Relaxed structures from a DFT study of vanadium on Mo's site in free-standing monolayer 2H-MoTe2

They can include metastable forms and reference structures, such as a clean host or a free molecule. Learned potentials proposed many of the starting structures, and made any amorphous part.

A slab (Mo35Te72V, charge -1, net moment 2 μB), relaxed in HSE06:
108
Lattice="21.0747 0 0 -10.5374 18.2512 0 0 0 20" pbc="T T F"
Te 3.515 2.014 8.208
Te 7.027 2.023 8.214
Te 10.533 2.026 8.213
Te 14.044 2.02 8.218
Te 17.564 2.025 8.234
Te -1.762 5.12 8.163
Te 1.75 5.074 8.207
Te 5.258 5.066 8.223
Te 8.776 5.07 8.214
Te 12.292 5.069 8.218
Te 15.809 5.077 8.217
Te -3.515 8.123 8.213
Te 0.002 8.115 8.223
Te 3.511 8.116 8.207
Te 7.021 8.112 8.214
Te 10.533 8.113 8.214
Te 14.047 8.114 8.213
Te -5.26 11.15 8.209
Te -1.752 11.155 8.21
Te 1.755 11.153 8.211
Te 5.263 11.15 8.208
Te 8.778 11.162 8.223
Te 12.298 11.152 8.214
Te -7.01 14.178 8.213
Te -3.505 14.19 8.214
Te -0.001 14.189 8.209
Te 3.51 14.19 8.223
Te 7.018 14.196 8.208
Te 10.55 14.196 8.208
Te -8.729 17.205 8.173
Te -5.248 17.23 8.212
Te -1.751 17.229 8.209
Te 1.744 17.231 8.213
Te 5.222 17.215 8.164
Te -0.02 2.017 8.286
Te 8.779 17.258 8.285
Mo 5.269 3.027 10
Mo 8.78 3.042 10
Mo 12.287 3.035 10
Mo 15.792 3.05 10
Mo 1.808 3.076 10
Mo -1.804 3.184 10
Mo -3.498 6.099 10
Mo -0.021 6.076 10
Mo 3.497 6.102 10
Mo 7.022 6.085 10
Mo 10.533 6.084 10
Mo 14.051 6.09 10
Mo -5.27 9.129 10
Mo -1.759 9.136 10
Mo 1.765 9.131 10
Mo 5.263 9.127 10
Mo 8.777 9.124 10
Mo 12.291 9.123 10
Mo -7.009 12.151 10
Mo -3.505 12.162 10
Mo 0.001 12.166 10
Mo 3.511 12.155 10
Mo 7.001 12.169 10
Mo 10.549 12.172 10
Mo 8.779 15.146 10
Mo -8.759 15.178 10
Mo -5.256 15.2 10
Mo -1.749 15.203 10
Mo 1.745 15.204 10
Mo 5.263 15.229 10
V -10.363 18.149 10
Mo -6.989 18.243 10
Mo -3.492 18.243 10
Mo -0.005 18.249 10
Mo 3.506 18.229 10
Mo 6.88 18.22 10
Te -0.02 2.017 11.714
Te 8.779 17.258 11.715
Te 3.515 2.014 11.791
Te 7.027 2.023 11.786
Te 10.533 2.026 11.787
Te 14.044 2.02 11.782
Te 17.564 2.025 11.766
Te -1.762 5.12 11.837
Te 1.75 5.074 11.793
Te 5.258 5.066 11.777
Te 8.776 5.07 11.786
Te 12.292 5.069 11.782
Te 15.809 5.077 11.783
Te -3.515 8.123 11.787
Te 0.002 8.115 11.777
Te 3.511 8.116 11.793
Te 7.021 8.112 11.786
Te 10.533 8.113 11.786
Te 14.047 8.114 11.787
Te -5.26 11.15 11.791
Te -1.752 11.155 11.791
Te 1.755 11.153 11.789
Te 5.263 11.15 11.793
Te 8.778 11.162 11.777
Te 12.298 11.152 11.786
Te -7.01 14.179 11.788
Te -3.505 14.19 11.787
Te -0.001 14.189 11.791
Te 3.51 14.19 11.778
Te 7.018 14.196 11.792
Te 10.55 14.196 11.793
Te -8.729 17.206 11.826
Te -5.248 17.23 11.788
Te -1.751 17.229 11.791
Te 1.744 17.231 11.787
Te 5.223 17.215 11.836

A slab (Mo35Te72V, charge -2, net moment 1 μB), relaxed in r2SCAN+rVV10:
108
Lattice="21.2375 0 0 -10.6187 18.3922 0 0 0 20" pbc="T T F"
Te 0 2.03 8.249
Te 3.538 2.042 8.204
Te 7.076 2.035 8.215
Te 10.618 2.04 8.21
Te 14.16 2.036 8.213
Te 17.7 2.04 8.208
Te -1.77 5.118 8.197
Te 1.768 5.118 8.199
Te 5.301 5.109 8.215
Te 8.846 5.107 8.21
Te 12.39 5.107 8.211
Te 15.934 5.109 8.214
Te -3.537 8.178 8.207
Te 0 8.176 8.213
Te 3.536 8.179 8.206
Te 7.076 8.175 8.21
Te 10.618 8.176 8.211
Te 14.16 8.175 8.209
Te -5.304 11.239 8.206
Te -1.768 11.24 8.205
Te 1.767 11.241 8.206
Te 5.302 11.239 8.207
Te 8.844 11.245 8.214
Te 12.392 11.245 8.214
Te -7.071 14.3 8.198
Te -3.538 14.303 8.213
Te 0 14.301 8.206
Te 3.536 14.303 8.212
Te 7.068 14.299 8.2
Te 10.618 14.309 8.208
Te -8.858 17.377 8.248
Te -5.301 17.363 8.198
Te -1.767 17.364 8.206
Te 1.766 17.364 8.207
Te 5.299 17.363 8.199
Te 8.853 17.373 8.242
Mo 3.593 0.009 10
Mo 17.647 0.002 10.001
Mo 1.804 3.105 10
Mo 5.304 3.062 10
Mo 8.849 3.063 10
Mo 12.387 3.062 10
Mo 15.93 3.062 10
Mo 19.436 3.107 10
Mo -3.529 6.142 10
Mo -0.002 6.13 10
Mo 3.526 6.145 10
Mo 7.078 6.131 10
Mo 10.617 6.13 10
Mo 14.16 6.133 10
Mo -5.306 9.198 10
Mo -1.771 9.202 10
Mo 1.77 9.202 10
Mo 5.303 9.198 10
Mo 8.846 9.197 10
Mo 12.391 9.196 10
Mo -7.063 12.264 10
Mo -3.534 12.256 10
Mo -0.002 12.26 10
Mo 3.533 12.258 10.001
Mo 7.061 12.262 10.001
Mo 10.617 12.265 10
Mo -5.31 15.325 10
Mo -1.763 15.323 10
Mo 1.764 15.322 10.001
Mo 5.306 15.325 10.001
Mo 8.826 15.282 10.001
Mo 12.409 15.281 10.001
Mo -3.533 18.373 10
Mo 0 18.386 10
Mo 3.532 18.376 10.001
V 10.612 18.384 10.001
Te 0 2.031 11.751
Te 3.538 2.042 11.797
Te 7.076 2.036 11.786
Te 10.618 2.04 11.79
Te 14.16 2.036 11.787
Te 17.7 2.041 11.793
Te -1.77 5.118 11.803
Te 1.767 5.118 11.802
Te 5.301 5.11 11.785
Te 8.846 5.107 11.79
Te 12.39 5.107 11.789
Te 15.934 5.109 11.786
Te -3.538 8.178 11.793
Te -0.001 8.176 11.787
Te 3.536 8.179 11.795
Te 7.076 8.175 11.79
Te 10.618 8.176 11.789
Te 14.16 8.175 11.791
Te -5.304 11.239 11.794
Te -1.768 11.24 11.795
Te 1.767 11.24 11.794
Te 5.302 11.239 11.795
Te 8.844 11.244 11.787
Te 12.392 11.245 11.786
Te -7.071 14.3 11.802
Te -3.538 14.303 11.787
Te 0 14.301 11.795
Te 3.536 14.303 11.79
Te 7.068 14.299 11.802
Te 10.618 14.308 11.793
Te -8.857 17.377 11.754
Te -5.3 17.363 11.802
Te -1.767 17.364 11.795
Te 1.766 17.364 11.794
Te 5.299 17.363 11.802
Te 8.853 17.373 11.759

A slab (Mo35Te72V, charge -2, net moment 1 μB), relaxed in r2SCAN+rVV10:
108
Lattice="21.2375 0 0 -10.6187 18.3922 0 0 0 20" pbc="T T F"
Te 0.003 2.021 8.24
Te 3.539 2.041 8.208
Te 7.079 2.039 8.213
Te 10.622 2.041 8.211
Te 14.164 2.038 8.212
Te 17.704 2.041 8.208
Te -1.764 5.113 8.201
Te 1.77 5.113 8.201
Te 5.307 5.108 8.213
Te 8.85 5.108 8.21
Te 12.393 5.107 8.21
Te 15.937 5.108 8.212
Te -3.535 8.176 8.208
Te 0.003 8.175 8.212
Te 3.541 8.176 8.208
Te 7.081 8.175 8.211
Te 10.622 8.175 8.21
Te 14.163 8.175 8.21
Te -5.304 11.239 8.208
Te -1.765 11.24 8.208
Te 1.772 11.24 8.209
Te 5.31 11.239 8.209
Te 8.85 11.244 8.213
Te 12.394 11.244 8.212
Te -7.07 14.305 8.201
Te -3.535 14.304 8.213
Te 0.003 14.303 8.208
Te 3.541 14.304 8.213
Te 7.076 14.305 8.201
Te 10.622 14.308 8.208
Te -8.864 17.381 8.241
Te -5.304 17.365 8.201
Te -1.766 17.368 8.208
Te 1.772 17.368 8.208
Te 5.309 17.365 8.201
Te 8.871 17.381 8.24
V 0.003 -0.001 10
Mo 3.575 0.001 10
Mo 17.669 0.001 10
Mo -1.784 3.092 10
Mo 1.79 3.091 10
Mo 5.309 3.063 10
Mo 8.851 3.064 10
Mo 12.392 3.063 10
Mo 15.934 3.063 10
Mo -3.528 6.136 10
Mo 0.003 6.13 10
Mo 3.534 6.137 10
Mo 7.081 6.13 10
Mo 10.622 6.13 10
Mo 14.163 6.13 10
Mo -5.303 9.197 10
Mo -1.768 9.199 10
Mo 1.775 9.199 10.001
Mo 5.309 9.197 10.001
Mo 8.851 9.197 10
Mo 12.392 9.197 10
Mo -7.066 12.265 10
Mo -3.534 12.257 10
Mo 0.003 12.261 10.001
Mo 3.54 12.257 10.001
Mo 7.072 12.265 10
Mo 10.622 12.265 10
Mo -8.831 15.298 10
Mo -5.306 15.326 10
Mo -1.762 15.326 10.001
Mo 1.769 15.326 10.001
Mo 5.312 15.326 10
Mo 8.837 15.298 10
Mo -3.535 18.381 10
Mo 0.003 18.388 10
Mo 3.541 18.381 10
Te 0.003 2.021 11.759
Te 3.539 2.041 11.792
Te 7.079 2.039 11.788
Te 10.622 2.041 11.79
Te 14.165 2.039 11.788
Te 17.704 2.041 11.791
Te -1.764 5.113 11.799
Te 1.77 5.113 11.799
Te 5.307 5.108 11.788
Te 8.851 5.108 11.79
Te 12.393 5.107 11.79
Te 15.937 5.107 11.787
Te -3.535 8.175 11.792
Te 0.003 8.175 11.788
Te 3.541 8.175 11.793
Te 7.081 8.175 11.79
Te 10.622 8.175 11.79
Te 14.163 8.174 11.79
Te -5.304 11.239 11.792
Te -1.766 11.24 11.793
Te 1.771 11.24 11.793
Te 5.31 11.239 11.793
Te 8.85 11.244 11.788
Te 12.394 11.244 11.788
Te -7.071 14.305 11.799
Te -3.536 14.304 11.788
Te 0.003 14.303 11.793
Te 3.541 14.304 11.789
Te 7.077 14.305 11.799
Te 10.622 14.309 11.791
Te -8.865 17.381 11.759
Te -5.304 17.365 11.799
Te -1.766 17.368 11.793
Te 1.772 17.368 11.792
Te 5.31 17.365 11.799
Te 8.871 17.381 11.759

A slab (Mo35Te72V, charge -2, net moment 3 μB), relaxed in r2SCAN+rVV10:
108
Lattice="21.2375 0 0 -10.6187 18.3922 0 0 0 20" pbc="T T F"
Te -1.764 5.205 8.116
Te 5.23 17.318 8.12
Te 3.537 2.032 8.203
Te 7.083 2.038 8.208
Te 10.623 2.04 8.205
Te 14.174 2.025 8.212
Te 1.759 5.121 8.203
Te 5.3 5.106 8.215
Te 8.852 5.108 8.208
Te 12.404 5.101 8.218
Te 15.952 5.106 8.211
Te -3.539 8.194 8.212
Te 0.008 8.198 8.211
Te 3.541 8.182 8.202
Te 7.08 8.176 8.21
Te 10.622 8.176 8.211
Te 14.164 8.175 8.206
Te -5.3 11.243 8.201
Te -1.766 11.249 8.2
Te 1.765 11.244 8.202
Te 5.305 11.239 8.205
Te 12.395 11.242 8.212
Te 8.848 11.252 8.22
Te -7.061 14.292 8.203
Te -3.531 14.301 8.205
Te -0.004 14.3 8.201
Te 3.526 14.289 8.214
Te 7.064 14.31 8.209
Te 10.627 14.315 8.209
Te -8.794 17.339 8.167
Te -5.287 17.362 8.201
Te -1.766 17.362 8.199
Te 1.754 17.362 8.213
Te -0.025 2.024 8.286
Te 17.753 2.012 8.283
Te 8.853 17.402 8.289
Mo 12.395 3.045 10
Mo 1.813 3.102 9.996
Mo 5.311 3.053 9.997
Mo 8.856 3.064 9.999
Mo 15.916 3.073 10
Mo -1.76 3.321 9.998
Mo -3.506 6.15 9.999
Mo 7.081 6.131 9.999
Mo 10.623 6.129 10.001
Mo 14.18 6.138 10.001
Mo -0.025 6.154 9.998
Mo 3.527 6.152 9.998
Mo -5.312 9.211 10
Mo -1.765 9.221 9.999
Mo 1.781 9.214 10
Mo 5.307 9.199 10.001
Mo 8.85 9.197 10.002
Mo 12.395 9.193 10.002
Mo 3.53 12.245 10.002
Mo -7.057 12.252 10.001
Mo -3.531 12.26 10
Mo -0.003 12.264 10
Mo 7.056 12.264 10.003
Mo 10.631 12.269 10.002
Mo -8.812 15.299 10
Mo -5.292 15.318 9.999
Mo -1.763 15.322 9.999
Mo 1.751 15.312 10.001
Mo 5.277 15.338 10.003
Mo 8.839 15.274 10.002
V -10.439 18.289 9.998
Mo 6.863 18.258 10.001
Mo -7.036 18.377 9.997
Mo -3.519 18.38 9.998
Mo -0.013 18.389 10
Mo 3.541 18.355 10.002
Te -0.024 2.024 11.708
Te 17.755 2.013 11.717
Te 8.855 17.404 11.712
Te 3.536 2.032 11.789
Te 7.081 2.038 11.787
Te 10.622 2.04 11.794
Te 14.174 2.026 11.79
Te 1.759 5.12 11.791
Te 5.299 5.105 11.781
Te 8.851 5.107 11.791
Te 12.404 5.101 11.783
Te 15.953 5.107 11.789
Te -3.539 8.194 11.787
Te 0.008 8.196 11.787
Te 3.54 8.18 11.797
Te 7.08 8.174 11.791
Te 10.622 8.175 11.792
Te 14.165 8.175 11.795
Te -5.299 11.243 11.8
Te -1.767 11.248 11.799
Te 1.764 11.243 11.8
Te 5.304 11.237 11.799
Te 12.397 11.242 11.791
Te 8.848 11.252 11.786
Te -7.06 14.293 11.796
Te -3.532 14.302 11.793
Te -0.006 14.3 11.8
Te 3.524 14.289 11.79
Te 7.065 14.311 11.797
Te 10.629 14.317 11.794
Te -8.793 17.341 11.829
Te -5.288 17.363 11.794
Te -1.767 17.362 11.798
Te 1.753 17.362 11.789
Te -1.763 5.204 11.881
Te 5.231 17.32 11.884

A slab (Mo35Te72V, charge +1, net moment 2 μB), relaxed in rev-vdW-DF2:
108
Lattice="21.2289 0 0 -10.6145 18.3848 0 0 0 20" pbc="T T F"
Te -0.001 2.02 8.22
Te 3.543 2.046 8.179
Te 7.079 2.043 8.19
Te 10.615 2.043 8.185
Te 14.152 2.042 8.191
Te 17.687 2.046 8.182
Te -1.769 5.109 8.178
Te 1.769 5.109 8.181
Te 5.308 5.109 8.19
Te 8.846 5.107 8.187
Te 12.383 5.107 8.19
Te 15.922 5.109 8.189
Te -3.539 8.171 8.191
Te 0.001 8.169 8.193
Te 3.54 8.173 8.188
Te 7.077 8.171 8.185
Te 10.614 8.171 8.19
Te 14.152 8.17 8.185
Te -5.308 11.235 8.19
Te -1.768 11.236 8.186
Te 1.769 11.236 8.188
Te 5.308 11.235 8.188
Te 8.844 11.234 8.19
Te 12.385 11.234 8.189
Te -7.074 14.298 8.177
Te -3.539 14.301 8.193
Te 0.001 14.299 8.187
Te 3.541 14.301 8.195
Te 7.074 14.298 8.177
Te 10.615 14.294 8.181
Te -8.866 17.374 8.219
Te -5.305 17.363 8.18
Te -1.767 17.364 8.188
Te 1.769 17.365 8.188
Te 5.306 17.362 8.178
Te 8.863 17.374 8.221
Mo 3.564 0.014 9.999
Mo 10.615 0.005 10
Mo 17.661 0.012 10
V 21.227 -0.002 9.999
Mo 1.794 3.079 9.999
Mo 5.305 3.063 10
Mo 8.85 3.064 10
Mo 12.381 3.062 10
Mo 15.924 3.066 10.001
Mo 19.438 3.084 10
Mo -3.534 6.125 10.001
Mo -0.002 6.118 10
Mo 3.535 6.129 10
Mo 7.079 6.131 10
Mo 10.613 6.128 10
Mo 14.153 6.131 10
Mo -1.77 9.196 10.001
Mo 1.772 9.195 10.001
Mo 5.312 9.191 10.001
Mo 8.842 9.191 10
Mo 12.387 9.191 10
Mo 15.916 9.19 10.001
Mo -7.076 12.262 10
Mo -3.536 12.253 10
Mo 0 12.257 10.001
Mo 3.539 12.253 10.001
Mo 7.075 12.263 10
Mo 10.616 12.258 10
Mo -5.318 15.325 10
Mo -1.765 15.322 10
Mo 1.767 15.323 10.001
Mo 5.32 15.328 10.001
Mo 8.84 15.289 10
Mo 12.391 15.291 9.999
Mo -3.539 18.381 10
Mo 3.542 18.38 10.001
Te -0.001 2.019 11.779
Te 3.543 2.045 11.819
Te 7.078 2.043 11.809
Te 10.615 2.044 11.816
Te 14.152 2.042 11.81
Te 17.687 2.046 11.819
Te -1.769 5.109 11.823
Te 1.77 5.109 11.819
Te 5.308 5.109 11.81
Te 8.846 5.107 11.813
Te 12.383 5.107 11.811
Te 15.921 5.109 11.812
Te -3.539 8.171 11.811
Te 0.001 8.169 11.808
Te 3.54 8.172 11.813
Te 7.077 8.171 11.816
Te 10.614 8.17 11.811
Te 14.151 8.17 11.816
Te -5.308 11.235 11.811
Te -1.768 11.236 11.815
Te 1.769 11.236 11.814
Te 5.309 11.235 11.813
Te 8.845 11.234 11.81
Te 12.385 11.234 11.811
Te -7.074 14.298 11.822
Te -3.54 14.301 11.807
Te 0.001 14.299 11.814
Te 3.542 14.301 11.807
Te 7.075 14.298 11.823
Te 10.616 14.294 11.818
Te -8.866 17.374 11.779
Te -5.306 17.363 11.819
Te -1.768 17.364 11.812
Te 1.769 17.365 11.813
Te 5.306 17.363 11.823
Te 8.864 17.374 11.778

A slab (Mo35Te72V, net moment 1 μB), relaxed in rev-vdW-DF2:
108
Lattice="21.2289 0 0 -10.6145 18.3848 0 0 0 20" pbc="T T F"
Te 0.004 2.02 8.228
Te 3.546 2.045 8.176
Te 7.081 2.042 8.189
Te 10.613 2.042 8.19
Te 14.153 2.04 8.191
Te 17.694 2.04 8.198
Te -1.768 5.117 8.167
Te 1.768 5.109 8.186
Te 5.305 5.107 8.199
Te 8.846 5.108 8.191
Te 12.385 5.106 8.196
Te 15.924 5.108 8.191
Te -3.538 8.171 8.195
Te 0.001 8.17 8.198
Te 3.538 8.175 8.188
Te 7.075 8.172 8.193
Te 10.614 8.171 8.192
Te 14.153 8.172 8.19
Te -5.306 11.236 8.192
Te -1.769 11.238 8.19
Te 1.768 11.236 8.194
Te 5.304 11.234 8.189
Te 8.844 11.237 8.2
Te 12.386 11.232 8.19
Te -7.082 14.302 8.193
Te -3.539 14.3 8.191
Te -0.002 14.298 8.191
Te 3.539 14.299 8.199
Te 7.074 14.299 8.188
Te 10.616 14.291 8.178
Te -8.87 17.377 8.202
Te -5.313 17.367 8.192
Te -1.77 17.362 8.192
Te 1.769 17.363 8.196
Te 5.299 17.357 8.17
Te 8.866 17.371 8.229
Mo 3.535 0.016 9.998
Mo 7.079 0.002 10.001
Mo 10.613 0.002 10.002
Mo -1.778 3.112 9.998
Mo 1.809 3.078 9.998
Mo 5.31 3.053 10
Mo 8.847 3.065 10.002
Mo 12.382 3.057 10.002
Mo 15.918 3.066 10
Mo -3.527 6.121 10
Mo -0.01 6.116 10
Mo 3.529 6.14 10.001
Mo 7.079 6.13 10.002
Mo 10.614 6.128 10.002
Mo 14.157 6.133 10.001
Mo -1.77 9.199 10.002
Mo 1.774 9.193 10.003
Mo 5.305 9.194 10.003
Mo 8.845 9.19 10.003
Mo 12.383 9.19 10.002
Mo 15.92 9.192 10.002
Mo -7.077 12.253 10.001
Mo -3.537 12.257 10.002
Mo -0.002 12.257 10.003
Mo 3.54 12.252 10.004
Mo 7.063 12.259 10.003
Mo 10.625 12.26 10.002
Mo -5.308 15.321 10
Mo -1.769 15.32 10.002
Mo 1.763 15.318 10.003
Mo 5.312 15.335 10.002
Mo 8.854 15.281 10
Mo 12.368 15.315 9.999
V -10.592 18.371 9.998
Mo 3.55 18.379 10.002
Mo 7.031 18.369 9.999
Te 0.004 2.02 11.767
Te 3.544 2.045 11.821
Te 7.08 2.042 11.812
Te 10.613 2.042 11.814
Te 14.154 2.04 11.811
Te 17.695 2.041 11.8
Te -1.767 5.115 11.831
Te 1.768 5.107 11.814
Te 5.304 5.106 11.803
Te 8.846 5.107 11.813
Te 12.386 5.106 11.808
Te 15.925 5.107 11.81
Te -3.538 8.17 11.808
Te 0 8.168 11.805
Te 3.538 8.173 11.816
Te 7.075 8.171 11.813
Te 10.614 8.17 11.813
Te 14.153 8.172 11.814
Te -5.307 11.236 11.812
Te -1.77 11.237 11.815
Te 1.768 11.235 11.813
Te 5.305 11.234 11.817
Te 8.845 11.238 11.805
Te 12.386 11.232 11.813
Te -7.083 14.303 11.808
Te -3.541 14.301 11.812
Te -0.003 14.299 11.815
Te 3.54 14.3 11.807
Te 7.076 14.301 11.815
Te 10.616 14.293 11.823
Te -8.871 17.378 11.794
Te -5.314 17.368 11.807
Te -1.771 17.363 11.812
Te 1.77 17.364 11.809
Te 5.301 17.358 11.833
Te 8.868 17.373 11.769

A slab (Mo35Te72V, charge -1), relaxed in rev-vdW-DF2:
108
Lattice="21.2289 0 0 -10.6145 18.3848 0 0 0 20" pbc="T T F"
Te 0.001 2.017 8.228
Te 3.537 2.042 8.192
Te 7.074 2.038 8.196
Te 10.614 2.041 8.192
Te 14.155 2.039 8.193
Te 17.693 2.043 8.189
Te -1.766 5.109 8.185
Te 1.767 5.108 8.185
Te 5.302 5.106 8.197
Te 8.844 5.106 8.194
Te 12.386 5.107 8.194
Te 15.927 5.108 8.196
Te -3.536 8.173 8.192
Te 0 8.17 8.195
Te 3.536 8.172 8.189
Te 7.075 8.172 8.191
Te 10.615 8.173 8.195
Te 14.155 8.173 8.193
Te -5.305 11.236 8.193
Te -1.769 11.236 8.189
Te 1.767 11.235 8.187
Te 5.305 11.235 8.188
Te 8.844 11.239 8.193
Te 12.387 11.239 8.196
Te -7.073 14.301 8.186
Te -3.539 14.299 8.195
Te -0.002 14.298 8.188
Te 3.538 14.299 8.189
Te 7.074 14.301 8.181
Te 10.616 14.301 8.191
Te -8.867 17.376 8.227
Te -5.307 17.361 8.188
Te -1.77 17.361 8.19
Te 1.768 17.361 8.188
Te 5.307 17.361 8.181
Te 8.869 17.377 8.224
V 0 -0.001 10.002
Mo 3.566 0.005 10.003
Mo 17.662 0.005 9.998
Mo 1.789 3.087 10.003
Mo 5.307 3.063 10.003
Mo 8.846 3.062 10.002
Mo 12.384 3.062 10
Mo 15.923 3.063 10
Mo 19.441 3.087 10.001
Mo -3.529 6.135 10.001
Mo 0 6.126 10.001
Mo 3.53 6.135 10.001
Mo 7.075 6.131 10.001
Mo 10.615 6.128 10.002
Mo 14.155 6.131 10.002
Mo -5.305 9.193 10.002
Mo -1.77 9.197 10.001
Mo 1.77 9.197 9.999
Mo 5.305 9.193 9.999
Mo 8.842 9.194 10
Mo 12.387 9.193 10.002
Mo -7.068 12.261 10.002
Mo -3.534 12.254 10.001
Mo 0 12.256 9.998
Mo 3.534 12.254 9.996
Mo 7.067 12.26 9.997
Mo 10.614 12.257 10
Mo -5.308 15.32 10.003
Mo -1.766 15.32 10
Mo 1.766 15.319 9.996
Mo 5.308 15.321 9.996
Mo 8.835 15.294 9.998
Mo 12.395 15.294 10.002
Mo -3.535 18.376 10.002
Mo 0 18.381 9.999
Mo 3.536 18.375 9.997
Te 0 2.016 11.775
Te 3.537 2.042 11.814
Te 7.075 2.038 11.809
Te 10.615 2.04 11.809
Te 14.155 2.037 11.805
Te 17.692 2.041 11.81
Te -1.766 5.108 11.818
Te 1.766 5.109 11.818
Te 5.302 5.108 11.807
Te 8.844 5.106 11.809
Te 12.386 5.105 11.809
Te 15.927 5.106 11.806
Te -3.535 8.173 11.811
Te 0.001 8.172 11.806
Te 3.536 8.174 11.809
Te 7.074 8.173 11.809
Te 10.614 8.174 11.808
Te 14.155 8.172 11.811
Te -5.304 11.236 11.811
Te -1.766 11.236 11.811
Te 1.768 11.237 11.808
Te 5.304 11.237 11.806
Te 8.841 11.24 11.806
Te 12.386 11.24 11.808
Te -7.073 14.301 11.819
Te -3.537 14.299 11.808
Te 0.001 14.298 11.808
Te 3.538 14.299 11.802
Te 7.072 14.301 11.813
Te 10.613 14.301 11.81
Te -8.869 17.376 11.777
Te -5.306 17.36 11.818
Te -1.767 17.36 11.811
Te 1.769 17.36 11.807
Te 5.306 17.359 11.812
Te 8.867 17.376 11.775
